Relaxed crystal structures

Lu2Co3Si5 (C2/c), relaxed in r2SCAN:
{"group": "I2/c", "cell": {"a": 9.283, "b": 11.244, "c": 5.401, "beta": 92.53}, "sites": [["Lu", "8f", 0.2326, 0.3625, -0.0028], ["Co", "4e", 0, 0.0035, 0.25], ["Co", "8f", 0.098, 0.639, -0.0295], ["Si", "4e", 0.5, -0.0129, 0.25], ["Si", "4e", 0, 0.2126, 0.25], ["Si", "4e", 0, 0.7712, 0.25], ["Si", "8f", 0.1655, 0.098, -0.0013]]}

Gd2Ir3Si5 (Ibam), relaxed in r2SCAN:
{"group": "Ibam", "cell": {"a": 9.951, "b": 11.477, "c": 5.835}, "sites": [["Gd", "8j", 0.2297, 0.3695, 0], ["Ir", "4a", 0, 0, 0.25], ["Ir", "8j", 0.114, 0.6394, 0], ["Si", "4b", 0.5, 0, 0.25], ["Si", "8g", 0, 0.2268, 0.25], ["Si", "8j", 0.1543, 0.1061, 0]]}

Y2Ir3Si5 (Ibam), relaxed in PBEsol:
{"group": "Ibam", "cell": {"a": 9.913, "b": 11.363, "c": 5.779}, "sites": [["Y", "8j", 0.2295, 0.3692, 0], ["Ir", "4a", 0, 0, 0.25], ["Ir", "8j", 0.1138, 0.6396, 0], ["Si", "4b", 0.5, 0, 0.25], ["Si", "8g", 0, 0.2257, 0.25], ["Si", "8j", 0.1561, 0.1055, 0]]}
